Relaxed structures: I-42d ZnGeAs2(100) on Pa-3 SrN2O6(100)

2 cells of ZnGeAs2(100) on 2 of SrN2O6(100), with [010] along [011]; the film is strained by −2.7% and −3.9% in the plane and +3.2% along its normal. The learned potential PET-MAD placed the film on the substrate, for up to three pairs of terminations. DFT then relaxed up to 6 Å on each side of the interface, with the rest of the substrate held and the rest of the film rigid, and the same atoms of each slab alone.

The interface (64 As, 32 Ge, 40 N, 120 O, 20 Sr and 32 Zn atoms), relaxed in r2SCAN+rVV10:
308
Lattice="7.684 7.684 0 -7.684 7.684 0 0 0 57.6" pbc="T T F"
O -2.052 3.276 6.932
O -1.781 7.111 6.93
O 5.903 7.111 6.93
O -2.052 10.96 6.932
O -0.298 2.014 7.165
O -3.547 5.858 7.172
O 4.137 5.858 7.172
O -0.298 9.698 7.165
N -1.403 2.42 7.543
N -2.435 6.259 7.545
N 5.249 6.259 7.545
N -1.403 10.104 7.543
O -1.899 1.939 8.625
O -1.939 5.778 8.627
O 5.745 5.778 8.627
O -1.899 9.623 8.625
O 1.594 5.395 8.848
O -5.437 9.236 8.844
O 2.247 9.236 8.844
O 1.594 13.079 8.848
Sr -3.77 3.848 8.869
Sr -0.069 7.69 8.867
Sr 7.615 7.69 8.867
Sr -3.77 11.532 8.869
N -4.998 8.831 9.946
N 2.687 8.831 9.946
N 1.154 4.989 9.95
N 1.154 12.673 9.95
O 1.659 3.982 10.492
O 0.217 5.588 10.515
O -5.509 7.827 10.491
O 2.175 7.827 10.491
O -4.061 9.429 10.511
O 3.623 9.429 10.511
O 1.659 11.666 10.492
O 0.217 13.272 10.515
O -0.188 1.721 11.026
O -2.157 4.004 10.984
O -3.653 5.565 11.024
O 4.031 5.565 11.024
O -1.693 7.853 10.977
O 5.991 7.853 10.977
O -0.188 9.405 11.026
O -2.157 11.688 10.984
N -2.636 5.03 11.514
N -1.208 8.872 11.513
N 6.476 8.873 11.513
N -2.636 12.714 11.514
O -2.098 5.518 12.531
O -1.744 9.36 12.531
O 5.94 9.36 12.531
O -2.098 13.202 12.531
Sr 0 3.842 12.7
Sr -3.842 7.684 12.7
Sr 3.842 7.684 12.7
Sr 0 11.526 12.7
O 2.098 2.166 12.868
O -5.94 6.008 12.868
O 1.744 6.008 12.868
O 2.098 9.85 12.868
N 2.646 2.647 13.895
N -6.489 6.488 13.895
N 1.195 6.489 13.895
N 2.646 10.331 13.895
O 2.166 3.674 14.444
O 0.168 5.94 14.375
O -6.008 7.516 14.444
O 1.676 7.516 14.444
O -4.011 9.782 14.375
O 3.674 9.782 14.375
O 2.166 11.358 14.444
O 0.168 13.624 14.375
O -1.676 3.674 14.798
O -2.166 7.516 14.798
O 5.518 7.516 14.798
O -1.676 11.358 14.798
O -0.168 2.098 14.866
O -3.674 5.94 14.866
O 4.01 5.94 14.866
O -0.168 9.782 14.866
N -1.196 2.646 15.346
N -2.647 6.488 15.346
N 5.037 6.489 15.346
N -1.196 10.331 15.346
O -1.744 2.166 16.373
O -2.098 6.008 16.373
O 5.586 6.008 16.373
O -1.744 9.85 16.373
Sr 0 0 16.542
Sr -3.842 3.842 16.542
Sr 3.842 3.842 16.542
Sr 0 7.684 16.542
O 1.744 5.518 16.71
O -5.586 9.36 16.71
O 2.098 9.36 16.71
O 1.744 13.202 16.71
N 1.195 5.037 17.737
N -5.037 8.879 17.737
N 2.646 8.879 17.737
N 1.195 12.721 17.737
O 0.168 5.586 18.217
O -4.011 9.428 18.217
O 3.674 9.428 18.217
O 0.168 13.27 18.217
O 1.676 4.011 18.286
O -5.518 7.852 18.286
O 2.166 7.852 18.286
O 1.676 11.694 18.286
O -2.166 4.01 18.64
O -1.676 7.852 18.64
O 6.008 7.853 18.64
O -2.166 11.694 18.64
O -0.168 1.744 18.708
O -3.674 5.586 18.708
O 4.01 5.586 18.708
O -0.168 9.428 18.708
N -1.196 1.195 19.188
N -2.647 5.037 19.188
N 5.037 5.038 19.188
N -1.196 8.879 19.188
O -2.098 5.518 20.215
O -1.744 9.36 20.215
O 5.94 9.36 20.215
O -2.098 13.202 20.215
Sr 0 3.842 20.384
Sr -3.842 7.684 20.384
Sr 3.842 7.684 20.384
Sr 0 11.526 20.384
O 1.768 5.914 20.54
O 2.128 2.143 20.602
O -5.995 6.098 20.616
O 2.132 9.924 20.553
N 1.251 6.445 21.549
N 2.712 10.426 21.541
N -5.031 10.266 21.649
N 1.123 14.206 21.653
O 1.682 7.544 21.962
O 3.764 9.902 21.976
O 0.306 5.879 22.144
O -4.035 9.675 22.141
O 2.241 11.443 22.096
O 0.091 13.635 22.074
O 2.196 3.595 22.209
O -6.102 7.512 22.265
O -2.067 7.501 22.423
O -0.159 2.151 22.51
O -1.579 3.794 22.532
O -0.12 9.772 22.529
O 4.01 5.718 22.565
O -3.659 6.044 22.631
O 5.333 7.438 22.597
O -1.667 11.289 22.556
N -1.007 2.847 23.12
N 4.931 6.358 23.102
N -2.611 6.583 23.07
N -1.127 10.277 23.06
O -1.61 9.771 24.107
Sr -3.772 3.878 24.222
O 5.468 5.937 24.156
O -2.117 6.19 24.151
Sr 0.163 7.692 24.216
Sr 7.449 7.784 24.241
O 2.202 9.465 24.207
O -1.297 2.581 24.305
Sr -3.759 11.314 24.272
O 2.803 7.403 24.489
N 3.089 8.612 24.506
O -5.61 9.336 24.58
O 1.745 4.719 24.749
O 1.004 13.339 24.835
O 4.216 9.011 24.861
N 0.207 12.831 25.676
N -5.759 9.356 25.829
O 0.061 11.626 25.782
N 1.658 5.26 25.882
O 0.65 5.928 26.158
O 0.939 1.152 26.365
O -0.453 13.659 26.419
O -4.859 9.902 26.541
O 2.601 5.136 26.714
As -2.047 4.581 27.099
As 1.751 8.501 27.208
As -4.528 4.608 27.293
As -0.725 8.492 27.299
Zn 2.497 6.555 28.468
Zn -1.055 13.059 28.467
Ge -1.363 6.423 28.638
Ge -4.915 6.731 28.629
Zn -4.976 9.281 28.593
Zn -1.352 2.937 28.702
Ge 2.444 10.294 28.683
Ge -1.118 10.56 28.652
As 4.572 6.19 29.722
As 0.702 2.368 29.824
As 0.657 6.158 29.937
As -3.106 10.01 29.929
As 0.754 13.864 29.89
As 4.45 9.983 29.973
As -3.159 6.332 30.204
As 0.644 10.218 30.244
Ge -7.104 8.119 31.311
Ge -3.247 11.986 31.285
Zn -3.163 4.26 31.402
Ge 0.686 4.258 31.386
Ge 4.515 8.042 31.354
Zn 0.681 8.107 31.374
Zn -3.155 8.256 31.578
Zn 0.675 12.15 31.587
As 2.599 4.314 32.815
As 2.591 8.106 32.846
As 6.411 8.14 32.812
As -5.186 8.178 32.847
As -1.243 4.271 32.858
As -1.197 8.162 32.915
As -1.351 12.031 32.853
As 2.635 12.008 32.917
Zn -1.227 2.38 34.316
Ge -5.091 6.24 34.321
Ge -1.234 6.228 34.32
Zn 2.615 6.222 34.316
Zn -5.095 10.083 34.315
Ge -1.249 10.082 34.321
Ge 2.608 10.07 34.32
Zn -1.253 13.925 34.315
As 0.681 2.392 35.8
As -3.162 6.232 35.757
As 0.697 6.24 35.776
As 4.523 6.234 35.8
As -3.179 10.066 35.777
As 0.68 10.074 35.757
As 4.539 10.082 35.776
As 0.663 13.908 35.777
Zn -3.174 4.32 37.234
Ge 0.672 4.319 37.241
Ge -6.997 8.149 37.239
Zn -3.148 8.143 37.236
Zn 0.668 8.162 37.234
Ge 4.514 8.162 37.241
Ge -3.155 11.991 37.239
Zn 0.694 11.985 37.236
As -1.258 4.303 38.697
As 2.601 4.311 38.676
As 2.584 8.145 38.697
As -5.066 8.161 38.696
As -1.24 8.155 38.719
As 6.443 8.153 38.676
As -1.224 12.003 38.696
As 2.602 11.997 38.719
Zn -1.227 2.38 40.155
Ge -5.091 6.24 40.16
Ge -1.234 6.228 40.159
Zn 2.615 6.222 40.155
Zn -5.095 10.083 40.153
Ge -1.249 10.082 40.16
Ge 2.608 10.07 40.159
Zn -1.253 13.925 40.153
As 0.681 2.392 41.639
As -3.162 6.232 41.595
As 0.697 6.24 41.615
As 4.523 6.234 41.639
As -3.179 10.066 41.616
As 0.68 10.074 41.595
As 4.539 10.082 41.615
As 0.663 13.908 41.616
Zn -3.174 4.32 43.072
Ge 0.672 4.319 43.079
Ge -6.997 8.149 43.078
Zn -3.148 8.143 43.074
Zn 0.668 8.162 43.072
Ge 4.514 8.162 43.079
Ge -3.155 11.991 43.078
Zn 0.694 11.985 43.074
As -1.258 4.303 44.535
As 2.601 4.311 44.515
As 2.584 8.145 44.535
As -5.066 8.161 44.534
As 6.443 8.153 44.515
As -1.224 12.003 44.534
As -1.24 8.155 44.558
As 2.602 11.997 44.558
Zn -1.309 2.361 45.934
Zn 2.533 6.203 45.934
Ge -5.044 6.223 46.008
Ge -1.214 6.27 46.039
Zn -5.022 10.075 46.012
Ge -1.202 10.065 46.008
Ge 2.628 10.112 46.039
Zn -1.18 13.917 46.012
As 0.614 2.328 47.276
As 4.456 6.17 47.276
As 0.705 6.095 47.507
As -3.135 6.227 47.55
As 4.547 9.937 47.507
As -3.081 10.133 47.483
As 0.707 10.069 47.55
As 0.761 13.975 47.483
Zn -2.209 4.184 48.58
Zn 1.633 8.026 48.58
Zn -3.744 8.265 48.778
Zn 0.098 12.107 48.778
Ge 0.489 0.566 48.908
Ge 0.27 4.088 48.86
Ge 4.331 4.408 48.908
Ge 4.112 7.93 48.86
As 2.298 3.732 50.343
As 6.14 7.575 50.343
As -5.355 8.9 50.459
As -1.513 12.742 50.459

The strained slab of I-42d ZnGeAs2(100) alone (64 As, 32 Ge and 32 Zn atoms), relaxed in r2SCAN+rVV10:
128
Lattice="7.684 7.684 0 -7.684 7.684 0 0 0 38.4" pbc="T T F"
As -1.899 4.615 7.457
As 1.942 8.456 7.457
As -4.407 4.62 7.599
As -0.565 8.464 7.598
Ge -1.229 6.431 9.026
Ge 2.611 10.272 9.027
Zn -1.248 3.016 9.133
Ge -4.779 6.639 9.072
Zn 2.594 6.857 9.133
Ge -0.938 10.481 9.072
Zn -4.853 9.113 9.334
Zn -1.011 12.955 9.334
As 0.787 2.369 10.324
As 4.629 6.211 10.325
As 0.736 6.157 10.423
As -2.928 10.025 10.42
As 4.577 9.999 10.423
As 0.914 13.867 10.42
As -3 6.338 10.648
As 0.841 10.18 10.648
Ge -6.983 8.127 11.832
Ge -3.14 11.969 11.832
Zn -3.042 4.27 11.863
Ge 0.802 4.263 11.883
Zn 0.8 8.112 11.864
Ge 4.644 8.105 11.883
Zn -3.025 8.24 12.051
Zn 0.817 12.082 12.051
As -1.135 4.277 13.349
As 2.696 4.308 13.335
As 2.707 8.119 13.349
As 6.537 8.149 13.335
As -5.048 8.185 13.345
As -1.205 12.027 13.345
As -1.078 8.168 13.411
As 2.764 12.01 13.411
Zn -1.118 2.384 14.816
Ge -4.982 6.245 14.821
Ge -1.124 6.232 14.82
Zn 2.724 6.226 14.816
Zn -4.986 10.087 14.814
Ge -1.14 10.087 14.821
Ge 2.718 10.074 14.82
Zn -1.144 13.929 14.814
As 0.79 2.396 16.3
As -3.053 6.236 16.256
As 0.806 6.244 16.276
As 4.633 6.238 16.3
As -3.07 10.07 16.277
As 0.789 10.078 16.256
As 4.648 10.086 16.276
As 0.772 13.912 16.277
Zn -3.065 4.324 17.734
Ge 0.781 4.324 17.74
Zn -3.039 8.147 17.735
Ge -6.888 8.153 17.739
Zn 0.777 8.166 17.734
Ge 4.623 8.166 17.74
Ge -3.045 11.995 17.739
Zn 0.803 11.989 17.735
As -1.149 4.307 19.197
As 2.71 4.315 19.176
As 2.693 8.149 19.197
As -4.957 8.165 19.195
As -1.131 8.159 19.219
As 6.552 8.157 19.176
As -1.115 12.007 19.195
As 2.711 12.001 19.219
Zn -1.118 2.384 20.655
Ge -4.982 6.245 20.66
Ge -1.124 6.232 20.659
Zn 2.724 6.226 20.655
Zn -4.986 10.087 20.653
Ge -1.14 10.087 20.66
Ge 2.718 10.074 20.659
Zn -1.144 13.929 20.653
As 0.79 2.396 22.138
As -3.053 6.236 22.095
As 0.806 6.244 22.115
As 4.633 6.238 22.138
As -3.07 10.07 22.116
As 0.789 10.078 22.095
As 4.648 10.086 22.115
As 0.772 13.912 22.116
Zn -3.065 4.324 23.572
Ge 0.781 4.324 23.579
Zn -3.039 8.147 23.574
Ge -6.888 8.153 23.578
Zn 0.777 8.166 23.572
Ge 4.623 8.166 23.579
Ge -3.045 11.995 23.578
Zn 0.803 11.989 23.574
As -1.149 4.307 25.035
As 2.71 4.315 25.014
As 2.693 8.149 25.035
As -4.957 8.165 25.034
As 6.552 8.157 25.014
As -1.115 12.007 25.034
As -1.131 8.159 25.058
As 2.711 12.001 25.058
Zn -1.2 2.366 26.434
Zn 2.642 6.208 26.434
Ge -4.935 6.228 26.508
Ge -1.105 6.274 26.538
Zn -4.912 10.08 26.512
Ge -1.093 10.07 26.508
Ge 2.737 10.116 26.538
Zn -1.07 13.922 26.512
As 0.723 2.332 27.775
As 4.565 6.174 27.775
As 0.814 6.099 28.006
As -3.026 6.232 28.05
As 4.656 9.941 28.006
As -2.972 10.138 27.983
As 0.816 10.074 28.05
As 0.87 13.98 27.983
Zn -2.1 4.189 29.08
Zn 1.742 8.031 29.08
Zn -3.635 8.269 29.277
Zn 0.207 12.111 29.277
Ge 0.379 4.092 29.36
Ge 4.221 7.934 29.36
Ge -7.085 8.255 29.408
Ge -3.243 12.097 29.408
As 2.407 3.737 30.843
As 6.249 7.579 30.843
As -5.246 8.904 30.959
As -1.404 12.746 30.959

The strained slab of I-42d ZnGeAs2(100) alone (64 As, 32 Ge and 32 Zn atoms), relaxed in r2SCAN+rVV10:
128
Lattice="7.684 7.684 0 -7.684 7.684 0 0 0 38.4" pbc="T T F"
Ge 5.568 8.648 7.339
Ge 1.716 12.49 7.335
Zn 0.513 4.739 8.558
Zn -3.328 8.581 8.559
As 0.445 7.037 8.757
As -3.398 10.879 8.757
As 0.525 2.431 8.959
As -3.316 6.273 8.959
As 4.355 7.451 9.001
As 0.512 11.293 9.002
As 4.363 9.95 9.084
As 0.52 13.792 9.086
Zn 2.27 6.696 10.347
Zn -1.573 10.539 10.347
Ge 2.524 2.765 10.383
Ge -1.317 6.608 10.383
Ge -1.356 2.73 10.502
Ge -5.197 6.572 10.501
Zn 6.164 6.686 10.49
Zn 2.324 10.528 10.49
As 2.457 4.749 11.815
As -1.385 8.592 11.815
As -1.336 4.708 11.87
As -5.178 8.549 11.87
As 2.412 8.559 11.912
As -1.43 12.402 11.912
As 6.378 8.545 11.995
As 2.536 12.386 11.995
Zn 0.576 4.717 13.333
Zn -3.266 8.559 13.333
Ge 4.377 8.58 13.349
Ge 0.535 12.422 13.348
Zn 0.644 0.9 13.384
Zn -3.198 4.742 13.384
Ge 4.339 4.726 13.352
Ge 0.497 8.568 13.352
As 0.537 2.81 14.83
As 0.543 6.636 14.806
As -3.305 6.652 14.83
As 4.377 6.653 14.787
As -3.299 10.478 14.806
As 0.535 10.495 14.787
As 4.37 10.512 14.807
As 0.528 14.354 14.807
Ge -1.39 2.803 16.269
Ge 2.465 2.819 16.27
Ge -5.232 6.645 16.269
Zn 6.288 6.639 16.265
Ge -1.377 6.661 16.27
Zn 2.466 6.665 16.264
Zn -1.376 10.507 16.264
Zn 2.446 10.481 16.265
As -1.386 4.732 17.706
As 2.449 4.749 17.727
As -5.228 8.574 17.706
As -1.393 8.591 17.727
As 2.458 8.573 17.749
As 6.306 8.557 17.725
As -1.384 12.415 17.749
As 2.464 12.399 17.725
Zn 0.545 0.902 19.183
Zn -3.297 4.744 19.183
Zn 0.525 4.718 19.185
Ge 4.373 4.724 19.189
Zn -3.317 8.56 19.185
Ge 0.531 8.566 19.189
Ge 4.386 8.582 19.19
Ge 0.544 12.424 19.19
As 0.543 6.636 20.645
As 4.377 6.653 20.625
As -3.299 10.478 20.645
As 0.535 10.495 20.625
As 4.37 10.512 20.646
As 0.528 14.354 20.646
As 0.537 2.81 20.668
As -3.305 6.652 20.668
Ge -1.39 2.803 22.108
Ge 2.465 2.819 22.109
Ge -5.232 6.645 22.108
Zn 6.288 6.639 22.104
Ge -1.377 6.661 22.109
Zn 2.466 6.665 22.102
Zn -1.376 10.507 22.102
Zn 2.446 10.481 22.104
As -1.386 4.732 23.544
As -5.228 8.574 23.544
As 2.449 4.749 23.565
As -1.393 8.591 23.565
As 2.458 8.573 23.588
As 6.306 8.557 23.564
As -1.384 12.415 23.588
As 2.464 12.399 23.564
Zn 0.545 0.902 25.021
Zn -3.297 4.744 25.021
Zn 0.525 4.718 25.023
Ge 4.373 4.724 25.027
Zn -3.317 8.56 25.023
Ge 0.531 8.566 25.027
Ge 4.386 8.582 25.028
Ge 0.544 12.424 25.028
As 0.566 6.612 26.42
As -3.276 10.454 26.42
As 0.554 2.81 26.5
As -3.288 6.652 26.5
As 4.387 6.678 26.464
As 0.545 10.52 26.464
As 4.357 10.508 26.526
As 0.515 14.35 26.526
Ge 2.52 2.778 27.9
Ge -1.322 6.62 27.9
Zn 2.439 6.75 27.924
Zn -1.403 10.592 27.924
Ge -1.359 2.76 27.991
Ge -5.201 6.602 27.991
Zn 6.257 6.82 28.032
Zn 2.415 10.662 28.032
As 2.997 4.75 29.3
As -0.845 8.592 29.3
As -0.998 4.747 29.436
As -4.84 8.589 29.436
As 1.686 8.586 29.357
As -2.156 12.428 29.357
As 5.928 8.662 29.594
As 2.086 12.504 29.594
Zn 0.537 0.912 29.773
Zn -3.305 4.754 29.773
Ge 0.456 7.794 31.229
Ge -3.386 11.636 31.229
